Relaxed surfaces of V2O5 (Pnma)

Miller indices refer to the conventional cell with roughly a = 7.9 Å, b = 6.5 Å, c = 7.3 Å. A slab's termination, or an adsorbate's site, needn't be the most stable one. Unless it was free, the lattice is the bulk crystal's, which may come from another functional.

A (100) slab with H added as an adsorbate (HO20V8, net moment 1 μB), relaxed in r2SCAN+U with the first 7 atoms held:
29
Lattice="6.4599 0 0 0 7.5139 0 0 0 23.3719" pbc="T T F"
O 4.841 7.158 6.097
O 0.041 1.482 7.14
O 3.191 1.488 7.141
V 4.844 0.701 7.252
O 4.846 4.897 7.614
V 1.614 1.84 7.87
O 1.609 3.606 8.095
O 4.856 7.303 8.707
V 4.846 5.48 9.063
O 1.605 1.226 9.355
V 1.623 4.648 9.519
O 0.203 5.585 9.493
O 3.026 5.613 9.463
O 4.833 3.705 9.936
O 1.654 3.639 10.839
O 3.451 1.638 11.212
V 4.84 2.655 11.242
O 6.22 1.708 11.254
O 4.831 6.091 11.53
V 1.663 1.764 11.555
O 1.58 7.467 12.156
O 4.82 3.676 12.677
V 4.827 5.429 12.975
O 1.578 2.412 13.178
V 1.597 6.604 13.608
O 3.253 5.816 13.722
O 6.402 5.793 13.713
H 1.539 1.756 13.915
O 1.573 0.215 14.737
